Relaxed surfaces of BaNbO3 (Pm-3m)

Miller indices refer to the conventional cell with roughly a = 4.1 Å. A slab's termination, or an adsorbate's site, needn't be the most stable one. Unless it was free, the lattice is the bulk crystal's, which may come from another functional.

A (100) slab with O2 beyond the crystal's formula (Ba6Nb6O20), relaxed in r2SCAN:
32
Lattice="4.1002 0 0 0 8.2003 0 0 0 28.1005" pbc="T T F"
Ba 0 0 7.963
O 2.05 1.753 8.042
O 2.05 6.448 8.042
Nb 2.05 2.096 9.82
Nb 2.05 6.104 9.82
O 0 2.025 10.019
O 2.05 4.1 10.027
O 0 6.176 10.019
O 2.05 0 10.123
Ba 0 4.1 11.943
Ba 0 0 11.974
O 2.05 2.072 12.072
O 2.05 6.129 12.072
O 2.05 0 14.05
O 0 2.056 14.05
Nb 2.05 2.056 14.05
O 2.05 4.1 14.05
O 0 6.144 14.05
Nb 2.05 6.144 14.05
O 2.05 2.072 16.029
O 2.05 6.129 16.029
Ba 0 0 16.126
Ba 0 4.1 16.157
O 2.05 0 17.978
O 0 2.025 18.082
O 2.05 4.1 18.073
O 0 6.176 18.082
Nb 2.05 2.096 18.28
Nb 2.05 6.104 18.28
Ba 0 0 20.137
O 2.05 1.753 20.059
O 2.05 6.448 20.059

A (100) slab with BaO beyond the crystal's formula (Ba4Nb3O10), relaxed in r2SCAN:
17
Lattice="4.1002 0 0 0 4.1002 0 0 0 28.1005" pbc="T T F"
Ba 0 0 7.982
O 2.05 2.05 7.958
O 2.05 0 9.93
O 0 2.05 9.93
Nb 2.05 2.05 9.928
Ba 0 0 12.017
O 2.05 2.05 11.972
O 2.05 0 14.05
O 0 2.05 14.05
Nb 2.05 2.05 14.05
Ba 0 0 16.083
O 2.05 2.05 16.128
O 2.05 0 18.17
O 0 2.05 18.17
Nb 2.05 2.05 18.172
Ba 0 0 20.119
O 2.05 2.05 20.143

A (100) slab with Ba6O6 beyond the crystal's formula (Ba10Nb4O18), relaxed in r2SCAN:
32
Lattice="5.7985 0 0 0 5.7985 0 0 0 32.2006" pbc="T T F"
Ba 5.686 2.094 9.34
Ba 3.011 4.994 9.34
O 3.151 2.443 9.554
O 5.547 5.342 9.554
O 0.021 2.179 11.988
O 2.878 5.078 11.988
Ba 2.902 2.178 12.083
Ba 5.795 5.077 12.083
O 4.35 0.723 14.049
Nb 0.003 2.173 14.043
O 4.348 3.622 14.049
Nb 2.896 5.073 14.043
O 1.447 0.721 14.067
O 1.453 3.62 14.067
Ba 2.901 2.174 16.1
O 5.791 2.174 16.1
O 2.907 5.074 16.1
Ba 5.797 5.074 16.1
O 1.453 0.728 18.133
O 1.447 3.628 18.133
O 4.348 0.727 18.151
Nb 0.003 2.175 18.158
O 4.35 3.626 18.151
Nb 2.896 5.075 18.158
Ba 2.902 2.171 20.118
Ba 5.795 5.07 20.118
O 0.021 2.17 20.213
O 2.878 5.069 20.213
O 3.151 1.906 22.647
O 5.547 4.805 22.647
Ba 5.686 2.255 22.86
Ba 3.011 5.154 22.86
